Relaxed structures: Fm-3m LuS(100) on P63/mmc Pr(0001)

5 cells of LuS(100) on 6 of Pr(0001), with [011] along [11-20]; the film is strained by +2.6% and −1.3% in the plane and +0.1% along its normal. The learned potential PET-MAD placed the film on the substrate, for up to three pairs of terminations. DFT then relaxed up to 6 Å on each side of the interface, with the rest of the substrate held and the rest of the film rigid, and the same atoms of each slab alone.

The interface (25 Lu, 24 Pr and 25 S atoms), relaxed in r2SCAN+rVV10:
74
Lattice="3.7272 0 0 0 19.3669 0 0 0 35.84" pbc="T T F"
Pr 0.005 2.146 6.63
Pr 1.869 5.374 6.63
Pr 0.005 8.602 6.63
Pr 1.869 11.829 6.63
Pr 0.005 15.057 6.63
Pr 1.869 18.285 6.63
Pr 1.873 3.219 9.416
Pr 0.009 6.447 9.416
Pr 1.873 9.675 9.416
Pr 0.009 12.902 9.416
Pr 1.873 16.13 9.416
Pr 0.009 19.358 9.416
Pr 2.375 11.593 12.215
Pr 3.633 15.369 12.192
Pr 0.437 2.137 12.727
Pr 1.88 5.291 12.691
Pr 0.601 8.546 12.755
Pr 1.622 18.293 12.774
Pr 1.122 13.485 14.553
Pr 2.906 0.188 15.828
Pr 3.185 3.876 15.799
Pr 2.721 7.514 15.833
Pr 3.071 11.004 15.814
Pr 2.959 15.999 15.788
Lu 1.117 13.514 18.314
Lu 1.117 1.917 18.603
Lu 1.114 5.756 18.612
Lu 1.096 9.575 18.608
S 2.973 11.555 18.632
S 2.981 15.486 18.621
Lu 1.115 17.473 18.593
S 2.975 0.014 18.67
S 2.992 3.835 18.665
S 2.957 7.661 18.669
Lu 2.979 11.579 21.243
S 1.114 13.519 21.162
Lu 2.976 15.46 21.238
S 1.117 17.388 21.25
S 1.115 1.896 21.262
Lu 2.977 3.835 21.264
S 1.113 5.768 21.266
Lu 2.976 7.709 21.26
S 1.114 9.645 21.257
Lu 2.985 19.318 21.259
Lu 1.117 1.893 23.923
S 2.98 3.83 23.923
Lu 1.117 5.766 23.923
S 2.98 7.703 23.923
Lu 1.117 9.64 23.923
S 2.98 11.576 23.923
Lu 1.117 13.513 23.923
S 2.98 15.45 23.923
Lu 1.117 17.387 23.923
S 2.98 19.323 23.923
S 1.116 1.896 26.557
Lu 2.981 3.832 26.615
S 1.116 5.769 26.557
Lu 2.981 7.705 26.615
S 1.116 9.643 26.557
Lu 2.981 11.578 26.615
S 1.116 13.516 26.557
Lu 2.981 15.452 26.615
S 1.116 17.389 26.557
Lu 2.981 19.325 26.615
Lu 1.119 1.893 29.118
Lu 1.119 5.766 29.118
Lu 1.119 9.64 29.118
Lu 1.119 13.513 29.118
Lu 1.119 17.387 29.118
S 2.983 3.831 29.427
S 2.983 7.705 29.427
S 2.983 11.578 29.427
S 2.983 15.451 29.427
S 2.983 19.325 29.427

The strained slab of Fm-3m LuS(100) alone (25 Lu and 25 S atoms), relaxed in r2SCAN+rVV10:
50
Lattice="3.7272 0 0 0 19.3669 0 0 0 25.6" pbc="T T F"
S 2.962 3.757 7.3
S 2.962 7.631 7.301
S 2.962 11.504 7.3
S 2.962 15.377 7.3
S 2.962 19.251 7.301
Lu 1.098 1.821 7.672
Lu 1.098 5.694 7.672
Lu 1.098 9.568 7.672
Lu 1.098 13.441 7.672
Lu 1.098 17.314 7.672
Lu 2.961 3.758 10.077
Lu 2.961 7.631 10.077
Lu 2.961 11.504 10.077
Lu 2.961 15.378 10.077
Lu 2.961 19.251 10.077
S 1.098 1.821 10.201
S 1.098 5.695 10.201
S 1.098 9.568 10.201
S 1.098 13.441 10.201
S 1.098 17.315 10.201
Lu 1.098 1.822 12.802
S 2.961 3.758 12.802
Lu 1.098 5.695 12.802
S 2.961 7.632 12.802
Lu 1.098 9.568 12.802
S 2.961 11.505 12.802
Lu 1.098 13.442 12.802
S 2.961 15.378 12.802
Lu 1.098 17.315 12.802
S 2.961 19.252 12.802
S 1.098 1.825 15.436
S 1.098 5.698 15.436
S 1.098 9.571 15.436
S 1.098 13.445 15.436
S 1.098 17.318 15.436
Lu 2.962 3.76 15.495
Lu 2.962 7.633 15.495
Lu 2.962 11.507 15.495
Lu 2.962 15.38 15.495
Lu 2.962 19.254 15.495
Lu 1.1 1.822 17.997
Lu 1.1 5.695 17.997
Lu 1.1 9.568 17.997
Lu 1.1 13.442 17.997
Lu 1.1 17.315 17.997
S 2.964 3.76 18.306
S 2.964 7.633 18.306
S 2.964 11.507 18.306
S 2.964 15.38 18.306
S 2.964 19.253 18.306
